Relaxed structures from a DFT study of these cases:
- an O vacancy with added H near the interface of SiO2 on 4H-SiC(11-20)
- an O vacancy near the interface of SiO2 on 4H-SiC(11-20)

They can include metastable forms and reference structures, such as a clean host or a free molecule. Learned potentials proposed many of the starting structures, and made any amorphous part.

A periodic cell (C80H5O56Si106, charge -1), relaxed in r2SCAN:
247
Lattice="10.6618 0 0 0 10.0772 0 0.455 0.5969 26.1351" pbc="T T T"
C 8.088 2.116 0.514
Si 2.792 0.159 0.611
C 2.805 2.085 0.579
C 4.538 7.082 0.646
C 6.405 9.519 0.618
Si 8.103 0.215 0.71
Si 4.56 5.194 0.714
C 10.035 7.227 0.727
Si 6.331 7.625 0.661
Si 1.002 2.636 0.756
Si 6.315 2.728 0.763
C 0.918 4.534 0.77
C 6.325 4.6 0.807
Si 9.907 5.356 0.776
C 1.074 9.519 0.751
Si 1.162 7.673 0.879
Si 9.004 2.731 2.131
Si 0.112 0.173 2.22
Si 5.434 0.151 2.161
C 5.446 2.04 2.249
C 0.103 2.057 2.248
Si 3.681 2.671 2.18
C 3.671 4.555 2.229
C 7.256 7.108 2.216
Si 3.705 7.715 2.241
Si 9.032 7.773 2.227
C 3.66 9.62 2.185
C 9 9.66 2.222
C 9.013 4.623 2.257
Si 1.897 5.164 2.281
Si 7.234 5.225 2.303
C 1.968 7.035 2.361
Si 2.786 0.168 3.744
C 2.778 2.06 3.732
C 8.117 2.089 3.711
C 6.342 9.617 3.719
Si 8.113 0.195 3.756
Si 0.996 2.68 3.787
Si 6.334 2.682 3.779
C 1.001 4.562 3.806
C 6.334 4.573 3.803
Si 4.562 5.2 3.776
Si 9.895 5.213 3.8
C 4.596 7.101 3.765
C 9.9 7.115 3.774
Si 1.021 7.72 3.818
Si 6.364 7.732 3.763
C 1.012 9.61 3.756
Si 0.118 0.167 5.307
Si 5.449 0.166 5.285
C 0.113 2.058 5.315
C 5.448 2.059 5.307
Si 3.668 2.682 5.292
Si 9.001 2.692 5.289
C 3.671 4.573 5.304
C 9.002 4.579 5.32
Si 1.897 5.201 5.334
Si 7.226 5.206 5.332
C 1.906 7.098 5.339
C 7.237 7.103 5.304
Si 3.684 7.723 5.306
Si 9.008 7.732 5.314
C 3.673 9.612 5.284
C 8.998 9.624 5.292
Si 2.783 0.165 6.838
Si 8.112 0.17 6.841
C 2.78 2.06 6.829
C 8.11 2.064 6.829
Si 4.56 5.203 6.849
C 4.568 7.099 6.834
C 9.897 7.104 6.846
Si 6.343 7.725 6.845
C 1.005 9.613 6.842
C 6.335 9.613 6.826
Si 1.002 2.684 6.861
Si 6.332 2.684 6.854
C 1.005 4.572 6.859
C 6.336 4.574 6.856
Si 9.893 5.206 6.859
Si 1.013 7.724 6.868
C 5.444 2.059 8.386
C 10.774 2.061 8.397
Si 3.665 2.683 8.384
Si 8.998 2.686 8.386
C 3.671 4.571 8.37
C 9.002 4.574 8.382
Si 1.896 5.202 8.401
Si 7.226 5.203 8.397
C 1.901 7.099 8.393
C 7.232 7.099 8.377
Si 3.677 7.722 8.38
Si 9.006 7.725 8.39
C 3.667 9.611 8.373
C 8.998 9.614 8.374
Si 5.444 10.242 8.381
Si 10.776 10.245 8.392
C 2.774 2.055 9.913
C 8.108 2.058 9.92
Si 6.329 2.683 9.94
C 1.005 4.573 9.928
C 6.337 4.571 9.922
Si 4.559 5.197 9.921
Si 9.893 5.201 9.925
C 4.569 7.095 9.896
C 9.901 7.098 9.918
Si 1.013 7.724 9.937
Si 6.344 7.72 9.923
C 0.996 9.616 9.926
C 6.33 9.61 9.914
Si 2.775 10.242 9.926
Si 8.107 10.241 9.921
Si 1.001 2.687 9.954
C 3.676 4.563 11.427
C 8.996 4.57 11.443
C 7.256 7.095 11.448
Si 3.682 7.711 11.44
C 5.434 2.055 11.473
C 10.773 2.075 11.511
Si 3.657 2.685 11.466
Si 8.996 2.684 11.468
Si 1.907 5.199 11.476
Si 7.221 5.196 11.474
C 1.905 7.099 11.458
Si 9.025 7.726 11.466
C 3.658 9.603 11.457
C 8.992 9.614 11.451
Si 5.425 10.24 11.462
Si 10.77 10.256 11.478
C 4.622 7.038 12.898
C 2.775 2.047 12.985
C 8.077 2.034 12.998
Si 6.314 2.686 13.028
C 1.019 4.621 13.018
C 6.335 4.56 13.001
Si 4.535 5.152 13.031
Si 9.907 5.214 12.964
C 9.918 7.102 13.007
Si 1.048 7.741 13.017
Si 6.35 7.709 12.97
C 0.985 9.618 13.005
C 6.29 9.607 12.991
Si 8.063 10.213 12.989
Si 2.761 10.251 13.013
Si 1.044 2.728 13.069
Si 8.991 2.715 14.438
Si 3.836 7.655 14.415
Si 3.62 2.76 14.537
C 3.63 4.577 14.483
C 9.009 4.588 14.48
C 7.204 7.105 14.548
C 2.039 7.223 14.53
Si 8.976 7.662 14.54
C 3.711 9.511 14.486
C 8.96 9.527 14.466
Si 10.674 10.203 14.502
C 10.735 2.02 14.568
C 5.395 2.061 14.582
Si 7.18 5.203 14.575
Si 1.993 5.325 14.556
Si 5.429 10.233 14.575
H 8.473 9.921 15.366
H 2.955 2.193 15.73
O 0.953 5.056 15.791
O 4.733 7.293 15.773
O 3.029 9.497 15.805
O 6.196 9.489 15.843
O 5.855 2.574 15.859
Si 10.017 5.292 15.895
O 9.672 6.9 15.864
Si 1.759 8.417 15.947
O 0.527 9.469 15.869
O 8.53 2.283 15.972
O 0.398 2.401 15.972
Si 6.259 7.843 15.977
Si 6.132 4.097 16.413
Si 9.761 2.777 16.928
O 9.657 4.393 17.218
O 4.872 4.684 17.324
H 7.16 3.895 17.446
O 6.938 7.454 17.42
O 1.639 7.645 17.36
O 9.759 2.038 18.338
Si 4.605 4.412 18.881
Si 1.672 7.904 18.942
Si 7.17 8.113 18.893
O 8.578 8.924 18.948
O 3.926 2.976 19.126
O 5.849 9.013 19.118
O 3.217 8.239 19.259
O 0.573 9.035 19.318
O 3.944 0.517 19.636
O 6.018 4.449 19.647
O 3.646 5.492 19.593
Si 9.332 2.161 19.883
O 1.336 6.605 19.865
Si 4.426 9.101 19.861
Si 9.785 9.276 19.988
O 7.789 2.566 20.072
O 7.258 7.1 20.144
Si 3.373 1.889 20.156
O 1.761 1.974 20.219
O 9.607 0.711 20.502
O 10.217 3.236 20.698
Si 6.942 3.751 20.749
Si 2.472 5.768 20.668
Si 1.049 3.003 21.246
O 1.826 4.418 21.264
O 7.86 4.916 21.367
O 9.707 8.444 21.366
O 4.62 8.681 21.412
Si 7.231 6.38 21.588
O 3.802 2.049 21.706
O 3.086 6.59 21.93
O 6.06 3.237 21.974
O 5.704 6.381 22.147
Si 4.441 7.376 22.351
Si 5.042 2.248 22.696
O 1.057 2.359 22.745
O 8.131 7.036 22.758
Si 8.994 8.393 22.806
O 5.822 0.88 23.014
O 7.974 9.6 23.124
Si 7.145 0.654 23.922
O 8.023 2.022 23.934
O 4.388 7.875 23.888
O 10.147 8.321 23.946
O 10.015 3.746 24.021
O 4.509 2.887 24.067
Si 0.853 3.151 24.138
O 2.209 4.054 24.336
O 7.579 4.565 24.43
Si 8.619 3.296 24.736
Si 3.615 3.68 25.127
Si 3.95 8.346 25.362
Si 10.295 8.991 25.401
O 6.45 10.454 25.387
O 4.306 5.104 25.526
Si 7.76 5.796 25.499
O 7.443 7.421 25.464
O 0.959 9.964 25.523
O 3.852 9.986 25.468
O 9.136 10.119 25.523
O 0.757 2.461 25.608
H 6.002 2.886 25.734
O 9.372 5.649 25.666
O 2.459 7.743 25.692
H 1.898 5.531 26.036

A periodic cell (C80H5O56Si106, net moment 1 μB), relaxed in r2SCAN:
247
Lattice="10.6618 0 0 0 10.0772 0 0.455 0.5969 26.1351" pbc="T T T"
C 8.105 2.115 0.51
Si 2.805 0.163 0.618
C 2.824 2.084 0.576
C 6.417 9.522 0.598
Si 8.119 0.213 0.7
Si 4.574 5.193 0.714
C 4.556 7.082 0.653
C 10.054 7.222 0.726
Si 6.347 7.626 0.652
Si 1.019 2.633 0.753
Si 6.331 2.725 0.757
C 0.934 4.53 0.771
C 6.339 4.597 0.805
Si 9.923 5.352 0.775
C 1.09 9.514 0.75
Si 1.181 7.669 0.875
Si 9.022 2.726 2.126
Si 5.449 0.147 2.152
Si 0.126 0.167 2.217
C 5.464 2.035 2.245
C 0.121 2.051 2.249
Si 3.699 2.667 2.178
C 3.687 4.55 2.233
C 7.272 7.105 2.212
Si 3.721 7.71 2.244
Si 9.05 7.768 2.223
C 3.676 9.615 2.191
C 9.014 9.655 2.218
C 9.029 4.617 2.259
Si 1.913 5.158 2.282
Si 7.25 5.22 2.299
C 1.984 7.029 2.362
Si 2.803 0.16 3.744
C 2.796 2.052 3.734
C 8.136 2.08 3.711
C 6.359 9.608 3.715
Si 8.13 0.186 3.75
Si 1.014 2.672 3.786
Si 6.353 2.674 3.772
C 1.019 4.553 3.812
C 6.351 4.564 3.804
Si 4.579 5.191 3.778
Si 9.912 5.205 3.799
C 4.613 7.092 3.77
C 9.917 7.107 3.775
Si 1.038 7.711 3.817
Si 6.382 7.724 3.758
C 1.029 9.601 3.757
Si 0.136 0.155 5.304
Si 5.467 0.153 5.277
C 0.132 2.046 5.32
C 5.466 2.047 5.303
Si 3.687 2.67 5.29
Si 9.02 2.68 5.286
C 3.689 4.56 5.314
C 9.021 4.567 5.326
Si 1.915 5.189 5.336
Si 7.244 5.195 5.329
C 1.923 7.086 5.343
C 7.255 7.091 5.303
Si 3.701 7.711 5.306
Si 9.026 7.72 5.311
C 3.691 9.6 5.289
C 9.016 9.612 5.293
C 2.799 2.044 6.835
C 8.131 2.049 6.831
Si 6.352 2.668 6.842
C 4.586 7.083 6.842
Si 6.361 7.709 6.84
C 1.024 9.598 6.848
C 6.355 9.597 6.824
Si 2.802 10.227 6.837
Si 8.132 10.231 6.836
Si 1.022 2.668 6.862
C 1.025 4.557 6.871
C 6.355 4.558 6.859
Si 4.58 5.187 6.854
Si 9.912 5.191 6.86
C 9.916 7.088 6.85
Si 1.031 7.709 6.868
C 5.463 2.038 8.375
C 10.795 2.043 8.407
Si 3.685 2.661 8.383
Si 9.019 2.667 8.382
C 3.691 4.551 8.394
C 9.023 4.555 8.393
Si 1.915 5.184 8.409
Si 7.246 5.185 8.393
C 1.92 7.08 8.402
C 7.251 7.08 8.378
Si 3.696 7.702 8.379
Si 9.026 7.706 8.387
C 3.687 9.591 8.379
C 9.018 9.595 8.377
Si 5.465 10.221 8.371
Si 10.795 10.226 8.391
C 2.79 2.032 9.922
C 8.13 2.037 9.921
Si 6.35 2.66 9.912
C 6.36 4.548 9.928
Si 4.581 5.175 9.935
Si 9.916 5.18 9.93
C 4.588 7.072 9.907
C 9.922 7.075 9.924
Si 1.031 7.702 9.938
Si 6.367 7.696 9.916
C 1.017 9.594 9.935
C 6.351 9.585 9.91
Si 2.794 10.217 9.925
Si 8.129 10.217 9.916
Si 1.019 2.663 9.958
C 1.027 4.551 9.952
C 5.448 2.029 11.43
C 7.282 7.061 11.445
Si 3.699 7.686 11.438
Si 5.449 10.212 11.448
C 10.794 2.05 11.529
Si 3.67 2.647 11.464
Si 9.018 2.655 11.464
C 3.683 4.53 11.472
C 9.035 4.542 11.467
Si 1.917 5.179 11.497
Si 7.256 5.169 11.467
C 1.923 7.075 11.474
Si 9.05 7.699 11.465
C 3.677 9.58 11.47
C 9.016 9.587 11.453
Si 10.791 10.228 11.481
C 4.643 6.998 12.904
C 2.775 2.031 13.005
C 8.087 2.002 12.985
Si 6.338 2.644 12.97
C 6.358 4.525 12.996
Si 4.585 5.122 13.01
Si 9.919 5.193 13.001
C 9.943 7.076 13.02
Si 1.068 7.712 13.029
Si 6.383 7.676 12.958
C 1.003 9.593 13.022
C 6.323 9.555 12.969
Si 2.775 10.219 13.02
Si 8.087 10.177 12.983
Si 1.034 2.696 13.1
C 1.071 4.592 13.084
C 5.366 1.907 14.342
Si 8.947 2.696 14.445
Si 3.854 7.644 14.401
C 8.978 4.568 14.518
C 7.231 7.097 14.542
Si 8.999 7.642 14.544
C 3.726 9.481 14.493
C 8.977 9.504 14.476
Si 5.462 10.17 14.534
Si 10.686 10.176 14.519
C 10.687 1.998 14.601
Si 3.671 2.61 14.554
Si 7.137 5.211 14.591
Si 1.995 5.298 14.638
C 2.071 7.177 14.555
C 3.765 4.509 14.652
H 8.485 9.892 15.375
H 2.974 2.088 15.745
O 4.777 7.234 15.736
O 0.938 5.014 15.849
O 3.078 9.444 15.825
O 6.205 9.469 15.834
Si 9.991 5.27 15.935
O 9.688 6.881 15.873
O 0.567 9.447 15.874
O 8.393 2.312 15.984
O 0.296 2.384 16.014
Si 5.169 4.574 16.021
Si 6.3 7.832 15.98
Si 1.789 8.387 15.977
H 6.462 2.713 16.384
O 5.582 3.063 16.583
Si 9.655 2.767 16.961
O 9.565 4.385 17.244
O 4.524 5.129 17.43
O 6.953 7.469 17.427
O 1.654 7.6 17.37
O 9.655 2.018 18.354
Si 4.593 4.5 18.923
Si 7.173 8.143 18.906
Si 1.712 7.874 18.959
O 8.594 8.934 18.954
O 3.887 3.065 19.122
O 5.863 9.062 19.109
O 3.254 8.254 19.219
O 0.591 8.984 19.327
O 6.136 4.376 19.375
O 3.933 0.563 19.562
Si 4.43 9.152 19.842
Si 9.325 2.138 19.932
O 3.822 5.504 19.917
O 1.424 6.56 19.866
Si 9.809 9.253 20.003
Si 3.36 1.926 20.126
O 7.232 7.123 20.144
O 1.748 2.025 20.188
O 7.779 2.506 20.154
O 9.669 0.693 20.519
O 10.212 3.243 20.699
Si 6.907 3.759 20.655
Si 2.504 5.785 20.802
Si 1.044 3.015 21.262
O 1.811 4.437 21.344
O 7.791 4.925 21.316
O 9.706 8.414 21.37
O 4.593 8.732 21.398
Si 7.197 6.394 21.587
O 3.761 1.991 21.693
O 5.894 3.329 21.811
O 5.669 6.425 22.135
O 3.024 6.684 22.051
Si 4.427 7.442 22.368
Si 5.02 2.281 22.643
O 1.051 2.341 22.746
O 8.117 7.025 22.754
Si 8.988 8.38 22.812
O 5.874 0.957 22.956
O 7.976 9.599 23.113
Si 7.164 0.679 23.899
O 8.062 2.033 23.917
O 4.449 7.944 23.901
O 10.144 8.307 23.947
O 4.528 2.913 24.032
O 10.04 3.761 24.026
Si 0.867 3.143 24.139
O 2.224 4.043 24.335
O 7.595 4.565 24.424
Si 8.644 3.304 24.733
Si 3.635 3.679 25.117
Si 3.976 8.363 25.374
Si 10.31 8.985 25.397
O 6.469 10.47 25.363
O 4.318 5.105 25.527
Si 7.772 5.795 25.496
O 7.456 7.419 25.46
O 0.979 9.956 25.521
O 3.877 10 25.481
O 9.158 10.118 25.517
O 0.77 2.453 25.61
H 6.015 2.884 25.728
O 9.383 5.645 25.671
O 2.487 7.747 25.691
H 1.916 5.527 26.038

A periodic cell (C80H5O56Si106, charge +1), relaxed in r2SCAN:
247
Lattice="10.6618 0 0 0 10.0772 0 0.455 0.5969 26.1351" pbc="T T T"
C 8.102 2.119 0.516
Si 2.803 0.163 0.618
C 2.82 2.085 0.582
C 6.415 9.523 0.608
Si 8.116 0.217 0.707
Si 4.571 5.193 0.715
C 4.55 7.082 0.658
C 10.047 7.227 0.738
Si 6.342 7.628 0.659
Si 1.016 2.638 0.759
Si 6.328 2.728 0.761
C 0.931 4.535 0.777
C 6.336 4.6 0.811
Si 9.92 5.357 0.779
C 1.087 9.519 0.758
Si 1.174 7.674 0.885
Si 9.017 2.733 2.13
Si 0.122 0.175 2.221
Si 5.444 0.154 2.156
Si 3.694 2.673 2.18
C 3.682 4.556 2.237
C 7.265 7.112 2.223
Si 3.716 7.716 2.248
Si 9.042 7.775 2.23
C 3.671 9.62 2.195
C 9.009 9.662 2.226
C 5.459 2.042 2.253
C 0.115 2.059 2.255
C 9.023 4.625 2.265
Si 1.908 5.165 2.284
Si 7.245 5.227 2.303
C 1.979 7.036 2.372
Si 2.796 0.169 3.745
C 2.789 2.061 3.739
C 8.129 2.09 3.718
C 6.352 9.618 3.725
Si 8.122 0.197 3.754
Si 1.007 2.682 3.788
Si 6.346 2.684 3.777
C 1.011 4.563 3.817
C 6.344 4.574 3.811
Si 4.572 5.201 3.778
Si 9.905 5.215 3.802
C 4.606 7.101 3.778
C 9.909 7.117 3.785
Si 1.03 7.721 3.821
Si 6.373 7.734 3.764
C 1.022 9.611 3.766
Si 0.127 0.168 5.306
Si 5.458 0.167 5.282
C 0.122 2.059 5.325
C 5.457 2.06 5.314
Si 3.678 2.683 5.289
Si 9.011 2.693 5.287
C 3.68 4.573 5.318
C 9.012 4.58 5.332
Si 1.906 5.203 5.336
Si 7.236 5.208 5.332
C 7.246 7.105 5.319
Si 3.692 7.724 5.308
Si 9.017 7.734 5.316
C 3.682 9.613 5.296
C 9.007 9.625 5.302
C 1.915 7.099 5.352
Si 2.791 0.166 6.835
Si 8.12 0.171 6.839
C 2.788 2.06 6.838
C 8.119 2.065 6.839
Si 6.342 2.685 6.849
Si 6.35 7.726 6.849
C 6.344 9.614 6.839
Si 1.01 2.685 6.86
C 1.014 4.573 6.875
C 6.344 4.574 6.867
Si 4.57 5.203 6.851
Si 9.901 5.208 6.86
C 4.576 7.099 6.851
C 9.905 7.104 6.861
Si 1.02 7.726 6.869
C 1.013 9.614 6.855
C 5.45 2.059 8.394
C 10.779 2.062 8.41
Si 3.671 2.681 8.376
Si 9.004 2.686 8.383
C 3.678 4.571 8.393
C 9.009 4.575 8.399
Si 1.903 5.203 8.404
Si 7.235 5.203 8.394
C 1.908 7.1 8.409
C 7.24 7.099 8.403
Si 3.684 7.722 8.38
Si 9.015 7.727 8.39
C 3.675 9.61 8.386
C 9.005 9.615 8.388
Si 5.451 10.241 8.378
Si 10.782 10.246 8.39
C 2.775 2.053 9.916
C 8.111 2.06 9.932
Si 6.334 2.68 9.929
C 6.346 4.572 9.937
Si 4.568 5.197 9.922
Si 9.901 5.202 9.926
C 4.579 7.093 9.918
C 9.908 7.099 9.935
Si 1.02 7.727 9.936
Si 6.351 7.723 9.93
C 1.001 9.617 9.942
C 6.337 9.608 9.934
Si 2.779 10.239 9.919
Si 8.115 10.243 9.919
Si 1.001 2.686 9.952
C 1.012 4.573 9.951
Si 3.65 2.673 11.445
Si 3.69 7.713 11.436
C 5.428 2.048 11.473
C 10.765 2.077 11.526
Si 8.993 2.682 11.467
C 3.667 4.557 11.457
C 9.016 4.571 11.469
Si 1.9 5.202 11.484
Si 7.243 5.194 11.464
C 1.917 7.098 11.476
C 7.269 7.097 11.501
Si 9.04 7.734 11.463
C 3.664 9.6 11.472
C 8.995 9.616 11.467
Si 5.429 10.236 11.46
Si 10.773 10.257 11.479
C 4.638 7.03 12.935
C 2.734 2.045 12.956
C 8.067 2.037 13.007
Si 6.31 2.67 13.003
C 6.336 4.552 12.982
Si 4.56 5.146 12.985
Si 9.906 5.211 12.993
C 9.94 7.099 13.008
Si 1.065 7.744 13.017
Si 6.344 7.738 12.976
C 0.984 9.619 13.024
C 6.297 9.612 13.031
Si 2.749 10.243 13.001
Si 8.076 10.222 12.993
Si 1.005 2.722 13.079
C 1.052 4.62 13.074
Si 3.814 7.694 14.405
Si 3.571 2.634 14.482
Si 8.949 2.708 14.467
C 8.967 4.593 14.516
C 2.048 7.216 14.548
Si 9.075 7.706 14.515
C 3.706 9.537 14.494
C 8.969 9.543 14.481
Si 10.687 10.218 14.526
C 10.702 2.034 14.602
C 5.366 2.079 14.556
C 3.728 4.53 14.592
Si 7.122 5.159 14.567
Si 1.98 5.332 14.614
Si 5.418 10.269 14.588
C 7.241 7.11 14.658
H 8.487 9.913 15.394
H 2.909 2.131 15.702
H 7.673 6.891 15.664
O 5.655 2.806 15.799
Si 5.199 4.42 15.85
O 0.94 5.05 15.836
O 4.697 7.285 15.784
O 3.037 9.502 15.815
Si 9.995 5.28 15.934
O 9.682 6.906 15.865
O 0.531 9.461 15.883
O 6.141 9.552 15.899
O 8.447 2.3 15.992
O 0.329 2.426 16.008
Si 1.768 8.419 15.981
Si 6.143 7.946 16.098
Si 9.676 2.776 16.973
O 9.574 4.404 17.24
O 4.736 4.769 17.354
O 1.675 7.607 17.355
O 6.9 7.511 17.46
O 9.676 2.04 18.368
Si 4.685 4.345 18.918
Si 1.762 7.816 18.957
Si 7.198 8.146 18.973
O 8.64 8.89 18.969
O 3.998 2.913 19.131
O 3.329 8.124 19.205
O 5.899 9.079 19.169
O 6.215 4.299 19.406
O 0.651 8.926 19.351
O 3.838 10.52 19.564
O 3.842 5.402 19.784
O 1.461 6.478 19.815
Si 4.439 9.083 19.869
Si 9.366 2.114 19.955
Si 9.866 9.216 20.018
Si 3.37 1.835 20.147
O 1.766 1.995 20.188
O 7.822 2.438 20.24
O 7.248 7.081 20.163
O 9.746 0.663 20.502
O 10.247 3.229 20.713
Si 6.952 3.702 20.717
Si 2.564 5.709 20.735
Si 1.077 2.984 21.272
O 1.884 4.38 21.322
O 7.826 4.887 21.358
O 9.733 8.387 21.385
O 4.614 8.688 21.421
Si 7.228 6.356 21.62
O 3.787 1.904 21.702
O 5.889 3.304 21.835
O 3.084 6.611 21.976
O 5.7 6.384 22.159
Si 4.448 7.389 22.381
Si 5.025 2.241 22.666
O 1.072 2.326 22.76
O 8.143 7.01 22.771
Si 9.01 8.369 22.828
O 5.893 0.928 22.971
O 7.999 9.59 23.115
Si 7.185 0.664 23.912
O 8.067 2.029 23.923
O 4.42 7.897 23.908
O 4.511 2.884 24.039
O 10.042 3.755 24.021
O 10.162 8.303 23.962
Si 0.87 3.14 24.146
O 2.222 4.046 24.34
O 7.595 4.564 24.43
Si 8.647 3.304 24.737
Si 3.633 3.674 25.122
Si 3.965 8.354 25.379
Si 10.31 8.989 25.41
O 6.473 10.464 25.371
O 4.323 5.098 25.527
Si 7.772 5.796 25.501
O 7.455 7.421 25.468
O 0.974 9.962 25.532
O 3.872 9.993 25.481
O 9.151 10.118 25.523
O 0.766 2.457 25.619
H 6.011 2.883 25.734
O 9.383 5.645 25.674
O 2.476 7.745 25.703
H 1.912 5.531 26.042

A periodic cell (C80H5O56Si106, charge -1), relaxed in r2SCAN:
247
Lattice="10.6618 0 0 0 10.0772 0 0.455 0.5969 26.1351" pbc="T T T"
C 8.108 2.115 0.511
Si 2.81 0.163 0.62
C 2.829 2.084 0.575
C 6.422 9.522 0.602
Si 8.123 0.213 0.703
Si 4.578 5.194 0.718
C 4.56 7.083 0.654
C 10.059 7.221 0.725
Si 6.351 7.626 0.656
Si 1.024 2.632 0.753
Si 6.335 2.725 0.759
C 0.938 4.529 0.771
C 6.343 4.598 0.806
Si 9.927 5.351 0.777
C 1.093 9.513 0.75
Si 1.186 7.668 0.876
Si 9.026 2.724 2.129
Si 5.454 0.146 2.156
Si 0.131 0.166 2.219
C 0.125 2.05 2.247
C 5.468 2.034 2.245
Si 3.703 2.666 2.18
C 3.691 4.549 2.235
C 7.278 7.104 2.212
Si 3.726 7.71 2.247
Si 9.055 7.766 2.225
C 3.68 9.614 2.191
C 9.018 9.654 2.218
C 9.033 4.616 2.259
Si 1.917 5.157 2.284
Si 7.255 5.219 2.302
C 1.989 7.028 2.361
Si 2.807 0.158 3.747
C 2.8 2.05 3.732
C 8.14 2.078 3.71
C 6.363 9.606 3.715
Si 8.135 0.184 3.754
Si 1.018 2.669 3.788
Si 6.357 2.672 3.774
C 1.023 4.551 3.811
C 6.355 4.562 3.803
Si 4.583 5.189 3.782
Si 9.916 5.202 3.803
C 4.618 7.09 3.769
C 9.922 7.104 3.774
Si 1.043 7.708 3.82
Si 6.387 7.722 3.761
C 1.033 9.599 3.756
Si 0.141 0.151 5.308
Si 5.471 0.151 5.282
C 0.136 2.043 5.317
C 5.47 2.044 5.299
Si 3.691 2.667 5.293
Si 9.024 2.677 5.289
C 3.693 4.557 5.314
C 9.025 4.564 5.325
Si 1.918 5.186 5.341
Si 7.248 5.192 5.333
C 1.928 7.082 5.342
C 7.26 7.088 5.302
Si 3.706 7.708 5.31
Si 9.031 7.717 5.315
C 3.695 9.597 5.288
C 9.021 9.608 5.291
C 2.803 2.041 6.831
C 8.134 2.045 6.827
Si 6.355 2.664 6.845
C 4.59 7.079 6.84
C 9.92 7.084 6.848
Si 6.366 7.705 6.845
C 1.028 9.594 6.846
C 6.359 9.593 6.821
Si 2.806 10.223 6.842
Si 8.136 10.227 6.84
Si 1.025 2.664 6.866
C 1.029 4.553 6.87
C 6.359 4.554 6.857
Si 4.584 5.183 6.86
Si 9.915 5.187 6.866
Si 1.035 7.705 6.873
C 5.467 2.034 8.366
C 10.798 2.038 8.402
Si 3.689 2.656 8.387
Si 9.022 2.661 8.387
C 3.694 4.546 8.392
C 9.026 4.55 8.392
Si 1.919 5.179 8.415
Si 7.249 5.18 8.399
C 1.923 7.076 8.4
C 7.255 7.075 8.376
Si 3.701 7.698 8.384
Si 9.03 7.7 8.392
C 3.691 9.587 8.377
C 9.023 9.589 8.374
Si 5.47 10.218 8.376
Si 10.8 10.222 8.396
C 2.794 2.028 9.915
C 8.132 2.03 9.915
Si 6.35 2.653 9.917
C 1.029 4.545 9.95
C 6.362 4.543 9.925
Si 4.585 5.169 9.943
Si 9.916 5.172 9.938
C 4.592 7.067 9.904
C 9.925 7.068 9.922
Si 1.035 7.697 9.943
Si 6.371 7.691 9.923
C 1.022 9.588 9.932
C 6.355 9.579 9.908
Si 2.8 10.214 9.932
Si 8.131 10.212 9.921
Si 1.023 2.656 9.963
C 5.458 2.028 11.418
C 7.285 7.051 11.443
Si 3.704 7.684 11.442
C 9.021 9.578 11.449
C 10.795 2.045 11.522
Si 3.682 2.638 11.467
Si 9.014 2.644 11.472
C 3.685 4.525 11.471
C 9.033 4.533 11.466
Si 1.921 5.172 11.502
Si 7.251 5.156 11.48
C 1.926 7.069 11.471
Si 9.05 7.691 11.469
C 3.682 9.575 11.469
Si 5.456 10.216 11.458
Si 10.794 10.223 11.484
C 4.645 6.994 12.899
C 2.778 2.03 12.993
C 8.089 1.99 12.979
Si 6.311 2.606 13.021
C 6.355 4.51 12.994
Si 4.589 5.114 13.021
Si 9.915 5.179 13.007
C 9.944 7.065 13.018
Si 1.069 7.707 13.031
Si 6.387 7.674 12.961
C 6.33 9.546 12.966
C 1.006 9.587 13.018
Si 2.783 10.225 13.027
Si 8.085 10.171 12.984
Si 1.046 2.687 13.097
C 1.068 4.585 13.079
C 5.428 1.929 14.418
Si 3.858 7.652 14.394
Si 3.733 2.576 14.537
Si 8.941 2.672 14.453
C 8.973 4.551 14.52
C 7.232 7.081 14.537
Si 8.995 7.631 14.543
C 3.736 9.485 14.492
C 8.982 9.492 14.472
Si 5.468 10.232 14.529
Si 10.688 10.172 14.516
C 10.701 1.993 14.591
Si 7.116 5.185 14.605
Si 2.003 5.285 14.634
C 2.074 7.171 14.551
C 3.759 4.502 14.651
H 8.481 9.884 15.364
H 2.974 2.079 15.706
O 4.777 7.235 15.724
O 0.939 5.016 15.843
O 3.082 9.434 15.83
O 6.206 9.462 15.818
Si 9.989 5.256 15.929
O 9.685 6.869 15.874
O 0.57 9.44 15.871
O 8.445 2.267 15.991
O 0.335 2.381 15.999
Si 6.297 7.837 15.961
Si 1.794 8.382 15.969
H 5.834 2.48 16.147
Si 5.138 4.571 16.056
O 5.52 3.154 16.795
Si 9.687 2.75 16.947
O 9.586 4.368 17.245
O 4.521 5.241 17.448
O 6.949 7.472 17.419
O 1.651 7.606 17.374
O 9.719 2.014 18.354
Si 4.59 4.55 18.908
Si 7.164 8.146 18.889
Si 1.698 7.899 18.954
O 8.579 8.949 18.952
O 3.861 3.128 19.149
O 5.853 9.061 19.111
O 3.226 8.314 19.232
O 0.571 9.005 19.322
O 6.121 4.43 19.404
O 3.978 0.61 19.582
Si 4.427 9.181 19.844
Si 9.335 2.154 19.911
O 3.822 5.549 19.926
O 1.417 6.593 19.88
Si 9.79 9.273 19.996
Si 3.369 1.964 20.13
O 7.791 2.542 20.109
O 7.237 7.138 20.142
O 1.753 2.027 20.199
O 9.643 0.708 20.527
Si 6.915 3.779 20.64
O 10.213 3.251 20.705
Si 2.501 5.808 20.802
Si 1.047 3.028 21.259
O 1.809 4.454 21.341
O 7.799 4.937 21.322
O 9.7 8.431 21.368
O 4.586 8.747 21.4
Si 7.197 6.405 21.578
O 3.761 2.03 21.704
O 5.931 3.318 21.813
O 5.67 6.438 22.133
O 3.018 6.697 22.066
Si 4.426 7.452 22.364
Si 5.031 2.295 22.642
O 1.054 2.352 22.746
O 8.114 7.034 22.753
Si 8.985 8.388 22.808
O 5.865 0.96 22.967
O 7.972 9.603 23.121
Si 7.159 0.683 23.902
O 8.062 2.034 23.921
O 4.457 7.95 23.901
O 10.142 8.312 23.945
O 4.545 2.932 24.034
O 10.043 3.764 24.032
Si 0.872 3.147 24.139
O 2.229 4.047 24.337
O 7.598 4.567 24.426
Si 8.646 3.304 24.735
Si 3.641 3.684 25.118
Si 3.981 8.364 25.374
Si 10.313 8.985 25.396
O 6.471 10.473 25.369
O 4.319 5.11 25.532
Si 7.776 5.796 25.498
O 7.46 7.42 25.462
O 0.983 9.955 25.52
O 3.88 10.001 25.482
O 9.162 10.12 25.52
O 0.777 2.454 25.608
H 6.021 2.887 25.729
O 9.386 5.648 25.672
O 2.492 7.748 25.69
H 1.92 5.527 26.039
